Relaxed structures: I4/mmm TiGa3(112) on Pm-3m SmRh(110)

2 cells of TiGa3(112) on 3 of SmRh(110), with [11-1] along [1-10]; the film is strained by −1.9% and −3.8% in the plane and +1.5% along its normal. The learned potential PET-MAD placed the film on the substrate, for up to three pairs of terminations. DFT then relaxed up to 6 Å on each side of the interface, with the rest of the substrate held and the rest of the film rigid, and the same atoms of each slab alone.

The interface (36 Ga, 15 Rh, 15 Sm and 12 Ti atoms), relaxed in r2SCAN+rVV10:
78
Lattice="0 4.9047 0 -10.4045 0 0 0 0 38.4" pbc="T T F"
Sm -10.402 0 7.428
Sm -6.934 0 7.428
Sm -3.466 0 7.428
Rh -8.667 2.445 7.665
Rh -5.199 2.445 7.665
Rh -1.731 2.445 7.665
Rh -8.67 4.902 9.742
Rh -5.202 4.902 9.742
Rh -1.734 4.902 9.742
Sm -10.4 2.451 9.828
Sm -6.932 2.451 9.828
Sm -3.464 2.451 9.828
Sm -6.936 0 12.173
Sm -3.468 0 12.173
Sm 0 0 12.173
Rh -8.67 2.452 12.173
Rh -5.202 2.452 12.173
Rh -1.734 2.452 12.173
Rh -8.677 0.016 14.588
Rh -5.197 0.016 14.586
Rh -1.733 0.015 14.606
Sm -10.399 2.461 14.605
Sm -6.937 2.494 14.6
Sm -3.474 2.46 14.603
Rh -1.74 2.355 16.898
Sm -10.387 0.025 17.043
Sm -3.485 0.021 17.039
Sm -6.935 0.069 16.96
Rh -8.642 2.518 17.274
Rh -5.224 2.516 17.273
Ga -6.927 2.974 19.199
Ga -1.724 3.205 19.266
Ga -8.303 0.718 19.575
Ga -5.551 0.718 19.571
Ti -9.521 3.199 19.652
Ti -4.333 3.199 19.651
Ga -2.995 0.777 19.857
Ga -0.45 0.775 19.865
Ti -6.926 1.929 21.816
Ti -1.724 1.932 21.942
Ga -8.201 4.364 21.91
Ga -5.652 4.363 21.907
Ga -9.511 1.888 21.959
Ga -4.341 1.885 21.956
Ga -3.014 4.33 22.024
Ga -0.434 4.329 22.029
Ga -6.926 0.603 24.208
Ga -1.724 0.59 24.249
Ga -8.234 3.049 24.241
Ga -5.618 3.049 24.239
Ti -9.521 0.592 24.275
Ti -4.331 0.592 24.273
Ga -3.048 3.033 24.278
Ga -0.401 3.032 24.28
Ga -8.216 1.715 26.555
Ga -5.634 1.716 26.556
Ga -3.014 1.715 26.555
Ga -0.432 1.716 26.556
Ga -9.53 4.171 26.557
Ti -6.928 4.168 26.555
Ga -4.327 4.171 26.557
Ti -1.725 4.168 26.555
Ga -6.921 2.901 28.825
Ga -1.719 2.901 28.825
Ga -8.239 0.376 28.853
Ga -5.606 0.375 28.859
Ga -3.036 0.376 28.853
Ga -0.404 0.375 28.859
Ti -9.523 2.805 28.897
Ti -4.321 2.805 28.897
Ti -6.924 1.512 30.996
Ti -1.722 1.512 30.996
Ga -8.179 3.912 31.167
Ga -5.662 3.903 31.182
Ga -2.977 3.912 31.167
Ga -0.46 3.903 31.182
Ga -9.525 1.333 31.309
Ga -4.323 1.333 31.309

The strained slab of I4/mmm TiGa3(112) alone (36 Ga and 12 Ti atoms), relaxed in r2SCAN+rVV10:
48
Lattice="0 4.9047 0 -10.4045 0 0 0 0 25.6" pbc="T T F"
Ga -6.923 3.35 6.783
Ga -1.721 3.35 6.784
Ga -8.268 0.832 7.005
Ga -5.58 0.833 7.004
Ga -3.066 0.832 7.005
Ga -0.377 0.833 7.004
Ti -9.525 3.26 7.178
Ti -4.323 3.26 7.178
Ti -6.925 1.946 9.291
Ti -1.722 1.946 9.291
Ga -8.205 4.371 9.331
Ga -5.644 4.371 9.33
Ga -3.003 4.371 9.331
Ga -0.441 4.371 9.33
Ga -9.526 1.852 9.359
Ga -4.324 1.851 9.359
Ga -6.924 0.635 11.642
Ga -1.722 0.635 11.642
Ti -9.525 0.61 11.672
Ti -4.323 0.61 11.672
Ga -8.244 3.072 11.651
Ga -5.604 3.072 11.651
Ga -3.042 3.072 11.651
Ga -0.402 3.072 11.651
Ga -8.214 1.737 13.948
Ga -5.632 1.738 13.95
Ga -3.012 1.737 13.948
Ga -0.43 1.738 13.95
Ti -6.926 4.19 13.948
Ti -1.723 4.19 13.948
Ga -9.528 4.193 13.95
Ga -4.325 4.193 13.95
Ga -8.237 0.398 16.247
Ga -3.034 0.398 16.247
Ga -6.919 2.923 16.219
Ga -1.717 2.923 16.219
Ga -5.604 0.397 16.253
Ga -0.402 0.397 16.253
Ti -9.521 2.827 16.291
Ti -4.319 2.827 16.291
Ti -6.922 1.534 18.39
Ti -1.72 1.534 18.39
Ga -8.177 3.934 18.561
Ga -5.66 3.925 18.576
Ga -2.975 3.934 18.561
Ga -0.458 3.925 18.576
Ga -9.523 1.355 18.703
Ga -4.321 1.355 18.703
